Relaxed structures from a DFT study of the recoil ejection of O from the surface of initially bare TiN(100), then modified (N replaced by 2 O: 8.4 per nm²)

They can include metastable forms, forms that only their symmetry keeps from distorting, and reference structures, such as a clean host or a free molecule. Many lattices were held, and may come from another functional. Learned potentials proposed many of the starting structures, and made any amorphous part.

A slab (26 N, 12 O and 32 Ti atoms), relaxed in r2SCAN with the first 32 atoms held:
70
Lattice="8.4487 0 0 0 8.4487 0 0 0 22.6" pbc="T T F"
N 0 0 2
Ti 2.112 0 2
N 4.224 0 2
Ti 6.337 0 2
Ti 0 2.112 2
N 2.112 2.112 2
Ti 4.224 2.112 2
N 6.337 2.112 2
N 0 4.224 2
Ti 2.112 4.224 2
N 4.224 4.224 2
Ti 6.337 4.224 2
Ti 0 6.337 2
N 2.112 6.337 2
Ti 4.224 6.337 2
N 6.337 6.337 2
Ti 0 0 4.112
N 2.112 0 4.112
Ti 4.224 0 4.112
N 6.337 0 4.112
N 0 2.112 4.112
Ti 2.112 2.112 4.112
N 4.224 2.112 4.112
Ti 6.337 2.112 4.112
Ti 0 4.224 4.112
N 2.112 4.224 4.112
Ti 4.224 4.224 4.112
N 6.337 4.224 4.112
N 0 6.337 4.112
Ti 2.112 6.337 4.112
N 4.224 6.337 4.112
Ti 6.337 6.337 4.112
N 0.012 0.012 6.237
Ti 2.217 0.046 6.233
N 4.228 0.005 6.192
Ti 6.232 0.002 6.228
N 2.114 2.114 6.222
Ti 0.046 2.217 6.233
N 0.005 4.228 6.192
N 4.218 4.218 6.202
Ti 0.002 6.232 6.228
Ti 4.183 2.122 6.276
N 6.336 2.11 6.251
Ti 2.122 4.183 6.276
Ti 6.325 4.227 6.344
N 2.11 6.336 6.251
Ti 4.227 6.325 6.344
N 6.346 6.346 6.258
Ti 0.037 0.037 8.14
O 4.346 1.946 8.274
O 8.275 1.929 8.287
Ti 6.357 2.25 8.332
N 6.458 4.247 8.338
O 1.946 4.346 8.274
Ti 2.25 6.357 8.332
N 4.247 6.458 8.338
O 8.399 6.505 8.281
O 1.929 8.275 8.287
O 6.505 8.399 8.281
Ti 6.268 6.268 8.354
Ti 4.174 1.742 10.08
Ti 1.742 4.174 10.08
Ti 6.713 4.207 10.214
Ti 4.206 6.713 10.214
O 5.861 2.498 10.397
O 2.498 5.861 10.397
O 5.906 5.906 10.483
O 4.122 0.027 10.694
O 2.862 2.862 10.693
O 0.027 4.123 10.694
